Relaxed structures from a DFT study of an O vacancy near the interface of amorphous Al2O3 on amorphous InGaZn4O7

They can include metastable forms and reference structures, such as a clean host or a free molecule. Learned potentials proposed many of the starting structures, and made any amorphous part.

A periodic cell (Al52Ga11In11O154Zn44, charge +1, net moment 1 μB), relaxed in HSE06:
272
Lattice="11 0 0 0 11 0 0 0 25.5228" pbc="T T T"
Zn 0.554 1.326 0.173
O 8.613 7.774 0.174
Al 10.752 4.598 0.316
Zn 5.108 8.704 0.42
Ga 6.657 0.525 0.51
Zn 10.628 7.864 0.507
In 7.643 5.86 0.566
O 7.041 9.755 0.581
O 3.24 8.904 0.732
Zn 3.514 3.817 0.865
Zn 8.641 2.303 1.404
O 3.038 5.571 1.421
O 6.021 7.191 1.368
O 3.706 1.881 1.512
O 10.453 1.576 1.798
O 7.825 4.03 1.989
O 6.886 1.397 2.099
O 10.914 4.516 2.084
In 7.757 8.455 2.125
O 0.791 7.661 2.161
Zn 4.49 6.557 2.407
In 5.861 3.326 2.507
Zn 1.355 5.829 2.504
O 8.637 6.592 2.514
Zn 2.346 8.91 2.506
Zn 10.741 10.922 2.832
O 1.682 10.72 2.888
Ga 3.003 1.008 3.006
O 9.509 9.406 2.98
Zn 0.33 2.858 3.143
O 4.792 4.967 3.481
In 8.923 4.889 3.649
Zn 10.495 7.776 3.623
O 3.78 7.974 3.592
O 6.93 9.592 3.639
O 4.412 0.172 3.799
O 2.195 2.538 3.761
Zn 6.364 0.653 3.861
O 5.814 2.553 4.417
O 1.883 5.565 4.438
Zn 5.261 8.976 4.458
Ga 8.635 10.021 4.611
O 10.198 3.473 4.66
O 10.278 0.204 4.798
In 3.286 3.988 4.768
O 0.894 8.434 4.933
Zn 5.697 5.783 4.993
O 9.918 6.365 5.039
Zn 2.585 7.408 5.064
O 7.562 5.083 5.304
O 7.682 0.405 5.406
Zn 0.933 10.346 5.391
O 6.344 7.439 5.626
Zn 4.271 0.574 5.687
In 0.333 4.902 5.743
O 8.927 8.669 5.816
Ga 8.12 6.909 5.942
Zn 9.404 1.522 5.989
O 2.427 0.298 6.189
In 6.496 3.267 6.247
O 4.623 4.602 6.173
O 5.006 9.797 6.196
O 1.8 3.648 6.649
In 10.723 7.972 6.675
O 3.26 7.756 6.841
Zn 6.589 10.824 6.925
O 5.38 1.493 7.032
Zn 1.535 1.708 7.051
O 8.222 2.482 7.189
Zn 5.354 8.196 7.283
O 0.561 6.189 7.442
Zn 2.861 9.644 7.401
O 0.764 9.552 7.453
O 10.724 1.5 7.611
O 8.76 6.957 7.758
Zn 4.7 5.121 8.049
O 6.282 4.066 8.245
Zn 2.352 6.829 8.235
O 6.719 9.62 8.434
Ga 1.971 3.88 8.524
Zn 4.25 1.222 8.584
Zn 9.732 2.889 8.578
O 5.605 6.775 8.563
Zn 0.061 10.868 8.671
Zn 7.025 2.386 8.842
O 2.569 2.167 8.888
Zn 7.32 5.661 8.887
O 3.846 10.342 8.939
Zn 10.25 5.748 8.983
O 3.106 5.156 9.142
In 8.311 8.553 9.177
O 0.4 4.029 9.422
O 8.799 4.494 9.371
O 9.517 10.152 9.695
O 5.704 1.416 9.945
O 2.357 7.772 9.856
O 8.588 2.06 10.104
Zn 5.69 10.263 10.102
O 10.466 7.149 10.289
O 1.181 10.994 10.275
O 7.544 7.112 10.439
Zn 5.531 7.298 10.42
In 2.853 9.635 10.695
Ga 8.581 0.387 10.838
In 2.164 1.714 10.979
Ga 8.439 3.695 11.13
Ga 1.107 7.281 11.074
Zn 3.48 5.114 11.248
O 4.762 8.861 11.257
O 7.204 10.357 11.342
Ga 5.42 2.48 11.405
O 6.619 3.9 11.373
Zn 0.418 4.412 11.393
Zn 10.797 9.989 11.418
O 3.721 3.192 11.511
Zn 9.002 6.964 11.741
O 3.496 0.336 11.82
O 9.617 4.948 11.858
O 4.954 6.15 11.956
O 1.719 5.782 12.055
O 1.21 8.83 12.055
O 9.792 0.43 12.197
O 0.742 2.667 12.158
O 9.415 8.656 12.664
Zn 6.477 5.307 12.788
O 8.476 2.648 12.902
Zn 4.737 7.855 12.987
Zn 7.754 9.582 13.026
O 5.648 1.63 13.136
Ga 10.204 1.986 13.132
Al 4.13 0.539 13.421
O 8.006 6.233 13.626
Zn 0.032 8.58 13.699
Zn 9.677 5.287 13.806
O 3.013 7.541 13.879
Al 2.017 6.078 14.019
Ga 7.129 2.421 14.119
Zn 1.586 2.691 14.144
Zn 4.325 3.257 14.067
O 6.34 8.307 14.125
O 2.746 4.439 14.223
O 0.235 6.67 14.237
O 3.209 1.666 14.3
O 6.198 4.063 14.345
O 4.236 9.989 14.335
O 0.213 1.254 14.425
O 10.556 3.739 14.392
O 7.216 10.617 14.615
O 1.247 9.63 14.846
Al 2.864 8.929 14.935
Al 7.578 7.31 14.98
Al 5.791 9.747 15.258
Al 0.373 0.002 15.555
O 7.799 1.871 15.772
O 9.039 7.83 15.85
Al 8.13 0.165 15.981
O 4.383 5.704 15.989
O 1.848 6.017 15.981
O 9.723 10.422 15.966
Al 10.774 3.775 16.107
Al 2.984 4.444 16.118
Al 5.904 4.756 16.057
Al 0.207 6.702 16.055
O 4.598 3.243 16.165
O 1.51 3.261 16.254
O 6.897 6.339 16.274
O 5.34 0.147 16.558
O 10.105 5.42 16.586
O 3.198 8.421 16.581
O 6.338 8.874 16.709
O 7.38 4.126 16.994
Al 9.74 8.96 16.963
O 0.913 0.525 17.06
Al 4.839 1.765 17.099
O 0.337 8.185 17.06
O 9.86 2.865 17.228
Al 3.515 6.513 17.363
Al 1.63 1.985 17.504
Al 7.974 2.518 17.521
Al 8.51 5.384 17.488
O 7.745 10.971 17.723
Al 6.438 7.456 17.808
Al 1.925 8.66 17.805
O 3.288 1.506 17.936
O 3.091 4.747 17.89
Al 6.083 10.226 17.977
O 6.165 2.307 18.21
O 5.034 6.558 18.424
O 7.793 6.594 18.605
O 2.414 7.197 18.591
O 9.466 9.361 18.675
O 2.186 10.025 18.845
O 1.101 2.93 18.899
O 8.809 1.865 19.065
Al 10.198 3.053 19.072
O 9.142 4.541 19.066
O 6.031 8.803 19.099
Al 8.948 0.101 19.225
O 5.067 0.089 19.325
Al 3.307 0.318 19.258
Al 2.504 4.171 19.397
Al 5.692 3.076 19.695
O 3.908 3.112 20.038
O 1.167 5.255 20.044
Al 9.981 8.393 20.046
O 6.428 4.672 20.117
Al 8.175 5.583 20.113
Al 5.177 5.95 20.064
O 0.708 8.377 20.156
O 10.669 0.219 20.258
Al 2.043 6.948 20.292
Al 1.159 10.116 20.422
O 7.748 10.832 20.535
O 3.557 5.628 20.599
O 9.365 6.853 20.571
Al 5.061 8.646 20.567
Al 6.097 0.346 20.84
O 2.442 0.384 20.819
O 10.55 3.005 20.921
O 3.329 8.349 20.927
O 5.837 2.059 21.131
O 5.842 7.139 21.235
Al 0.654 4.286 21.377
O 9.405 9.109 21.575
Al 10.774 1.402 21.653
O 5.321 9.982 21.66
Al 4.162 2.67 21.81
O 2.305 3.724 22.034
O 8.128 5.44 22.084
O 1.828 6.686 22.081
Al 8.988 7.364 22.216
Al 8.418 10.479 22.181
O 0.902 10.077 22.388
O 9.283 1.072 22.517
O 4.851 4.195 22.53
Al 3.325 5.378 22.453
Al 2.322 0.323 22.631
Al 2.944 8.111 22.68
O 3.92 1.199 22.829
O 10.815 4.858 22.838
O 1.084 1.677 22.906
Al 6.542 4.577 22.865
O 6.859 0.311 22.97
O 7.609 7.869 23.102
O 7.753 3.316 23.192
O 4.168 6.879 23.191
Al 5.914 7.285 23.166
Al 9.128 4.508 23.285
O 10.409 7.509 23.267
O 3.282 9.824 23.423
Al 5.091 10.546 23.372
Al 7.941 1.613 23.523
Al 10.633 9.309 23.454
Al 0.794 6.387 23.578
Al 1.784 3.321 23.796
O 8.973 9.931 23.858
O 2.254 5.146 23.972
O 5.762 8.893 24.115
O 6.445 5.772 24.162
O 1.936 7.872 24.181
Al 7.729 8.903 24.587
O 3.245 2.901 24.725
O 9.147 4.71 25.05
Al 2.136 9.526 24.978
O 5.082 0.394 25.06
O 0.534 3.196 25.103
O 0.315 9.524 25.127
O 2.144 0.361 25.164
O 7.999 1.519 25.247
Al 3.614 1.316 25.33
O 0.402 6.146 25.37
Zn 2.639 6.533 25.376

A periodic cell (Al52Ga11In11O154Zn44), relaxed in HSE06:
272
Lattice="11 0 0 0 11 0 0 0 25.5228" pbc="T T T"
O 8.63 7.75 0.189
Al 10.766 4.595 0.304
Zn 0.93 1.506 0.412
Zn 5.097 8.72 0.433
Ga 6.667 0.518 0.517
Zn 10.645 7.826 0.537
In 7.655 5.834 0.579
O 7.056 9.742 0.57
O 3.253 9.083 0.752
Zn 3.767 3.716 0.868
O 2.897 1.647 1.241
Zn 8.667 2.294 1.397
O 3.066 5.522 1.42
O 6.015 7.197 1.364
O 10.515 1.609 1.827
O 7.842 4.044 1.966
O 6.981 1.344 2.101
O 10.928 4.528 2.067
In 7.748 8.447 2.127
O 0.811 7.634 2.182
In 5.825 3.344 2.412
Zn 4.488 6.536 2.407
Zn 1.396 5.792 2.488
O 8.621 6.592 2.548
Zn 2.347 8.897 2.483
Zn 10.645 10.937 2.783
Ga 2.901 1.031 2.959
O 9.509 9.374 2.997
O 1.617 10.663 3.074
Zn 0.322 2.907 3.173
O 4.798 5.049 3.581
Zn 10.508 7.745 3.63
O 3.791 8.004 3.585
O 6.936 9.592 3.649
O 4.414 0.412 3.729
In 8.852 4.881 3.681
O 2.178 2.557 3.808
Zn 6.415 0.732 3.874
O 6.131 2.66 4.347
O 1.87 5.593 4.452
Zn 5.322 8.905 4.479
Ga 8.633 10.005 4.632
O 10.178 3.52 4.667
In 3.286 4.038 4.743
O 10.251 0.201 4.792
O 0.909 8.451 4.957
Zn 5.699 5.796 5.075
O 9.914 6.407 5.059
Zn 2.606 7.422 5.06
Zn 1.042 10.398 5.073
O 7.675 0.373 5.449
O 7.579 5.134 5.387
Zn 4.21 0.559 5.636
In 0.316 4.933 5.748
O 6.347 7.468 5.679
O 8.925 8.698 5.891
Zn 9.372 1.459 6.035
Ga 8.136 6.929 5.982
O 2.373 0.256 6.187
O 4.612 4.548 6.21
O 4.962 9.806 6.153
In 6.507 3.273 6.259
O 1.752 3.642 6.655
In 10.757 8.026 6.678
O 3.266 7.736 6.854
Zn 6.528 10.823 6.917
O 5.329 1.498 6.974
Zn 1.494 1.699 7.01
O 8.22 2.468 7.226
Zn 5.308 8.213 7.306
Zn 2.799 9.633 7.407
O 0.546 6.204 7.454
O 10.707 1.465 7.634
O 0.82 9.407 7.698
O 8.73 6.948 7.804
Zn 4.685 5.108 8.069
O 6.279 4.065 8.266
Zn 2.32 6.848 8.256
O 6.667 9.623 8.434
Zn 4.234 1.221 8.549
Ga 1.95 3.867 8.515
Zn 9.736 2.886 8.593
O 5.586 6.77 8.576
Zn 0.064 10.848 8.688
O 2.552 2.155 8.882
Zn 7.032 2.394 8.86
Zn 7.313 5.67 8.886
O 3.833 10.339 8.928
Zn 10.237 5.762 8.976
O 3.082 5.14 9.147
In 8.275 8.567 9.156
O 0.383 4.017 9.426
O 8.791 4.499 9.387
O 9.488 10.15 9.707
O 5.686 1.425 9.927
O 2.435 7.711 9.926
O 8.589 2.064 10.127
Zn 5.667 10.279 10.112
O 10.492 7.125 10.316
O 1.168 10.995 10.309
Zn 5.512 7.306 10.423
O 7.533 7.136 10.453
In 2.84 9.633 10.684
Ga 8.57 0.387 10.849
In 2.163 1.718 10.973
Ga 8.434 3.705 11.138
Ga 1.127 7.267 11.099
Zn 3.471 5.123 11.229
O 4.757 8.874 11.267
Ga 5.409 2.48 11.397
O 6.614 3.895 11.387
Zn 0.405 4.415 11.39
Zn 10.779 9.971 11.417
O 7.176 10.386 11.359
O 3.715 3.198 11.516
Zn 9.006 6.967 11.729
O 3.507 0.34 11.804
O 9.609 4.954 11.873
O 4.945 6.149 11.96
O 1.716 5.765 12.084
O 1.205 8.828 12.06
O 9.779 0.415 12.211
O 0.733 2.666 12.152
O 9.406 8.654 12.669
Zn 6.471 5.313 12.79
O 8.483 2.657 12.917
Zn 4.725 7.859 12.984
Zn 7.741 9.578 13.021
O 5.644 1.633 13.134
Ga 10.204 1.978 13.12
Al 4.125 0.542 13.41
O 7.998 6.233 13.636
Zn 0.024 8.584 13.703
Zn 9.676 5.302 13.816
O 3.008 7.543 13.888
Al 2.019 6.074 14.025
Ga 7.125 2.423 14.118
Zn 1.578 2.71 14.14
Zn 4.321 3.254 14.061
O 6.328 8.309 14.121
O 2.751 4.438 14.238
O 3.195 1.668 14.282
O 6.191 4.063 14.346
O 0.241 6.682 14.254
O 4.229 9.997 14.329
O 0.203 1.276 14.434
O 10.588 3.771 14.394
O 7.21 10.615 14.614
O 1.243 9.647 14.834
Al 2.856 8.941 14.933
Al 7.567 7.316 14.981
Al 5.78 9.752 15.255
Al 0.372 0.015 15.551
O 7.794 1.87 15.77
O 9.017 7.851 15.85
Al 8.126 0.165 15.976
O 4.385 5.701 15.994
O 1.86 6.015 15.995
O 9.725 10.432 15.956
Al 10.787 3.789 16.109
Al 2.993 4.432 16.131
Al 5.904 4.754 16.057
Al 0.226 6.705 16.069
O 4.594 3.234 16.168
O 1.518 3.259 16.268
O 6.899 6.339 16.278
O 5.337 0.149 16.555
O 10.108 5.435 16.592
O 3.189 8.444 16.579
O 6.314 8.87 16.701
O 7.377 4.126 16.984
Al 9.74 8.97 16.953
O 0.916 0.525 17.059
Al 4.834 1.759 17.111
O 0.339 8.199 17.051
O 9.862 2.874 17.213
Al 3.508 6.513 17.362
Al 1.633 1.982 17.521
Al 7.974 2.523 17.515
Al 8.502 5.389 17.484
O 7.746 10.955 17.714
Al 6.441 7.461 17.808
Al 1.924 8.685 17.812
O 3.102 4.742 17.901
O 3.287 1.494 17.952
Al 6.082 10.225 17.973
O 6.169 2.299 18.212
O 5.029 6.577 18.419
O 7.793 6.596 18.609
O 2.398 7.203 18.573
O 9.475 9.36 18.665
O 1.099 2.928 18.911
O 2.18 10.04 18.867
O 8.817 1.857 19.04
O 9.128 4.537 19.045
Al 10.193 3.06 19.056
O 6.063 8.806 19.095
Al 8.956 0.095 19.22
O 5.068 0.079 19.326
Al 3.306 0.323 19.301
Al 2.527 4.18 19.424
Al 5.688 3.053 19.706
O 3.907 3.073 20.039
O 1.167 5.265 20.03
Al 5.191 5.937 20.048
Al 9.983 8.375 20.028
O 6.427 4.65 20.082
Al 8.175 5.572 20.117
O 0.71 8.386 20.159
O 10.674 0.226 20.257
Al 2.044 6.957 20.276
Al 1.161 10.122 20.462
O 7.756 10.849 20.526
O 3.567 5.6 20.562
O 9.394 6.823 20.566
Al 5.093 8.622 20.557
Al 6.104 0.327 20.837
O 2.466 0.356 20.879
O 10.501 3.035 20.896
O 3.367 8.312 20.893
O 5.824 2.03 21.144
O 5.883 7.116 21.212
Al 0.646 4.283 21.353
O 9.354 9.089 21.524
Al 10.752 1.435 21.628
O 5.36 9.952 21.654
Al 4.148 2.644 21.825
O 2.321 3.742 21.984
O 8.116 5.407 22.061
O 1.846 6.703 22.057
Al 9.015 7.376 22.202
Al 8.429 10.469 22.172
Al 3.342 5.356 22.419
O 0.882 10.068 22.418
O 9.279 1.06 22.502
O 4.866 4.175 22.5
Al 2.257 0.328 22.738
Al 2.999 8.072 22.661
O 1.065 1.762 22.805
O 10.816 4.871 22.811
O 3.911 1.19 22.9
Al 6.55 4.545 22.872
O 6.871 0.281 22.983
O 4.21 6.829 23.141
O 7.639 7.822 23.12
O 7.767 3.293 23.188
Al 5.946 7.244 23.166
O 10.44 7.528 23.247
Al 9.135 4.498 23.269
O 3.354 9.738 23.375
Al 5.117 10.48 23.377
Al 7.954 1.593 23.529
Al 10.656 9.312 23.522
Al 0.812 6.393 23.552
Al 1.783 3.344 23.762
O 2.244 5.148 23.913
O 8.988 9.905 23.85
O 5.789 8.849 24.123
O 6.459 5.737 24.168
O 2.015 7.819 24.195
Al 7.746 8.874 24.595
O 2.091 0.33 24.726
O 3.288 2.956 24.652
Al 2.167 9.49 24.92
O 9.164 4.713 25.029
O 5.072 0.378 25.084
Al 3.561 1.292 25.076
O 0.566 3.223 25.082
O 8.004 1.512 25.244
O 0.359 9.445 25.171
O 0.417 6.141 25.347
Zn 2.613 6.413 25.377

A periodic cell (Al52Ga11In11O154Zn44), relaxed in HSE06:
272
Lattice="11 0 0 0 11 0 0 0 25.5228" pbc="T T T"
Al 10.638 4.614 0.271
O 8.685 7.762 0.269
Zn 0.998 1.536 0.414
Zn 5.153 8.705 0.395
Ga 6.663 0.502 0.51
O 7.056 9.723 0.538
Zn 10.689 7.828 0.581
Zn 3.734 3.702 0.783
In 7.606 5.86 0.806
O 3.332 9.109 0.783
O 2.958 1.595 1.177
Zn 8.683 2.272 1.425
O 6 7.242 1.416
O 3.05 5.489 1.465
O 10.541 1.608 1.842
O 6.943 1.338 2.1
O 7.843 3.978 2.09
O 10.816 4.558 2.082
O 0.837 7.625 2.222
In 7.768 8.504 2.151
In 5.795 3.332 2.379
Zn 4.461 6.555 2.411
Zn 1.359 5.754 2.491
Zn 2.384 8.895 2.496
O 8.502 6.599 2.652
Zn 10.672 10.937 2.778
Ga 2.938 0.999 2.904
O 9.536 9.38 3.016
O 1.63 10.653 3.067
Zn 0.347 2.911 3.156
O 4.888 5.073 3.54
O 3.797 7.998 3.613
O 4.392 0.282 3.712
O 2.228 2.55 3.742
In 8.927 4.864 3.71
Zn 10.557 7.783 3.687
O 6.952 9.629 3.668
Zn 6.367 0.716 3.863
O 5.807 2.62 4.375
O 1.929 5.549 4.441
Zn 5.315 8.939 4.466
Ga 8.656 10.041 4.649
O 10.239 3.478 4.71
In 3.409 3.994 4.658
O 10.277 0.211 4.8
Zn 5.751 5.826 5.048
O 0.947 8.453 5
O 9.961 6.382 5.056
Zn 2.628 7.385 5.079
Zn 1.074 10.406 5.066
O 7.681 0.43 5.419
O 7.608 5.104 5.396
Zn 4.226 0.576 5.619
O 6.398 7.484 5.675
In 0.393 4.919 5.756
O 8.971 8.697 5.866
Zn 9.412 1.532 5.993
Ga 8.177 6.925 5.967
O 2.394 0.265 6.197
In 6.48 3.277 6.235
O 4.627 4.608 6.184
O 4.984 9.819 6.159
O 1.788 3.624 6.686
In 10.783 8.034 6.716
O 3.296 7.737 6.865
Zn 6.552 10.846 6.903
O 5.335 1.501 6.989
Zn 1.502 1.702 7.012
O 8.214 2.487 7.193
Zn 5.346 8.22 7.291
Zn 2.828 9.633 7.402
O 0.585 6.204 7.46
O 10.714 1.477 7.637
O 0.851 9.408 7.736
O 8.774 6.964 7.794
Zn 4.69 5.131 8.046
O 6.273 4.069 8.256
Zn 2.349 6.855 8.269
O 6.698 9.64 8.421
Ga 1.966 3.866 8.534
Zn 4.234 1.218 8.552
Zn 9.73 2.893 8.576
O 5.608 6.782 8.572
Zn 0.076 10.862 8.694
Zn 7.026 2.393 8.831
O 2.573 2.163 8.932
Zn 7.318 5.669 8.872
O 3.852 10.336 8.937
Zn 10.256 5.761 8.969
O 3.106 5.136 9.163
In 8.294 8.573 9.156
O 0.393 4.022 9.437
O 8.8 4.507 9.372
O 9.504 10.156 9.714
O 5.69 1.431 9.926
O 2.459 7.707 9.945
O 8.583 2.068 10.106
Zn 5.681 10.279 10.097
O 1.179 0.001 10.321
O 10.504 7.129 10.308
O 7.545 7.14 10.446
Zn 5.524 7.316 10.419
In 2.85 9.639 10.687
Ga 8.579 0.398 10.847
In 2.168 1.722 10.996
Ga 8.437 3.709 11.119
Ga 1.133 7.273 11.099
Zn 3.477 5.134 11.221
O 4.77 8.882 11.273
O 7.188 10.385 11.35
Ga 5.428 2.484 11.391
O 6.619 3.909 11.377
Zn 0.411 4.419 11.394
Zn 10.79 9.989 11.428
O 3.742 3.213 11.609
Zn 9.019 6.965 11.716
O 3.506 0.345 11.819
O 9.61 4.958 11.866
O 4.949 6.158 11.954
O 1.717 5.769 12.086
O 1.204 8.829 12.068
O 9.785 0.435 12.212
O 0.752 2.68 12.177
O 9.403 8.646 12.672
Zn 6.478 5.328 12.78
O 8.475 2.657 12.885
Zn 4.714 7.856 12.982
Zn 7.738 9.566 13.008
O 5.654 1.627 13.123
Ga 10.204 2.003 13.134
Al 4.147 0.527 13.417
O 7.997 6.224 13.651
Zn 0.02 8.565 13.703
Zn 9.669 5.294 13.812
O 3 7.529 13.895
Zn 4.29 3.282 13.959
Al 2.005 6.069 14.023
Ga 7.117 2.443 14.086
O 6.312 8.259 14.149
Zn 1.599 2.669 14.162
O 2.719 4.434 14.241
O 3.235 1.641 14.334
O 6.18 4.074 14.333
O 0.236 6.66 14.264
O 4.229 9.963 14.311
O 0.222 1.255 14.418
O 10.528 3.733 14.391
O 7.186 10.578 14.598
O 1.235 9.629 14.843
Al 2.85 8.928 14.934
Al 7.575 7.298 15.002
Al 5.774 9.698 15.257
Al 0.358 10.998 15.542
O 7.777 1.858 15.722
O 9.049 7.821 15.843
Al 8.112 0.154 15.937
O 9.705 10.414 15.918
O 4.385 5.704 16
O 1.855 6.013 16.02
O 4.543 3.241 16.103
Al 10.742 3.773 16.104
Al 2.982 4.422 16.125
Al 5.884 4.734 16.052
Al 0.206 6.691 16.083
O 1.483 3.252 16.249
O 6.946 6.319 16.334
O 5.288 0.079 16.524
O 10.076 5.419 16.594
O 3.188 8.444 16.585
O 6.375 8.868 16.715
Al 4.738 1.705 16.939
Al 9.746 8.967 16.93
O 7.332 4.096 17.003
O 0.85 0.509 17.069
O 0.34 8.192 17.066
O 9.816 2.846 17.198
Al 3.489 6.512 17.357
Al 1.583 1.97 17.499
Al 7.918 2.476 17.486
Al 8.436 5.394 17.479
O 7.737 0 17.686
Al 6.44 7.485 17.849
Al 1.928 8.692 17.828
O 3.247 1.46 17.877
O 3.106 4.71 17.911
O 6.065 2.225 18.048
Al 6.075 10.267 17.979
O 5.017 6.593 18.41
O 2.395 7.204 18.582
O 9.447 9.346 18.638
O 7.776 6.6 18.692
O 1.048 2.944 18.866
O 2.18 10.054 18.882
O 8.758 1.877 19.041
Al 10.144 3.071 19.036
O 9.103 4.56 19.027
O 6.032 8.85 19.09
Al 8.95 0.114 19.207
Al 3.286 0.373 19.318
O 5.067 0.18 19.374
Al 2.416 4.181 19.411
Al 5.425 2.867 19.508
O 3.717 2.87 20.034
O 6.155 4.439 20.013
O 1.101 5.305 20.028
Al 5.134 5.895 20.012
Al 9.97 8.33 19.974
Al 8.252 5.594 20.164
O 0.694 8.396 20.159
O 10.637 0.258 20.262
Al 2.057 6.958 20.294
O 3.512 5.551 20.522
Al 1.123 10.143 20.466
O 7.76 10.855 20.504
Al 5.12 8.583 20.571
O 9.467 6.766 20.702
Al 6.134 0.35 20.892
O 2.411 0.38 20.882
O 10.47 3.079 20.852
O 3.404 8.283 20.905
O 6.023 2.126 21.024
O 5.917 7.052 21.153
Al 0.524 4.377 21.379
O 9.322 9.108 21.424
Al 10.703 1.512 21.621
O 5.382 9.935 21.638
Al 6.43 3.744 21.801
O 7.8 5.021 21.843
Al 3.732 2.716 21.859
O 2.238 3.779 21.968
O 1.911 6.721 22.08
Al 8.468 10.498 22.133
Al 9.227 7.544 22.257
O 4.768 4.089 22.369
Al 3.36 5.351 22.425
O 0.88 10.091 22.439
O 9.252 1.089 22.514
Al 2.196 0.367 22.739
Al 3.083 8.035 22.696
O 1.006 1.797 22.801
O 6.885 0.251 22.934
O 3.834 1.238 22.858
O 0.02 4.863 22.945
O 4.305 6.773 23.123
Al 6.064 7.019 23.142
O 7.8 7.543 23.16
O 7.303 3.144 23.267
O 10.602 7.639 23.285
O 3.452 9.691 23.405
Al 5.204 10.345 23.383
Al 7.931 1.572 23.573
Al 0.861 6.363 23.573
Al 10.754 9.385 23.643
Al 7.961 4.745 23.668
Al 1.573 3.488 23.757
O 9.005 9.821 23.79
O 2.336 5.188 23.958
O 5.939 8.732 24.059
O 2.096 7.82 24.247
O 6.622 5.697 24.335
O 3.136 2.96 24.601
Al 7.794 8.766 24.591
O 2.112 0.312 24.671
Al 3.582 1.312 24.929
Al 2.258 9.493 24.946
O 5.105 0.37 24.997
O 8.988 4.702 25.108
O 0.5 3.235 25.167
O 8.074 1.43 25.276
O 0.437 9.476 25.267
O 0.396 6.135 25.373
Zn 2.607 6.41 25.442
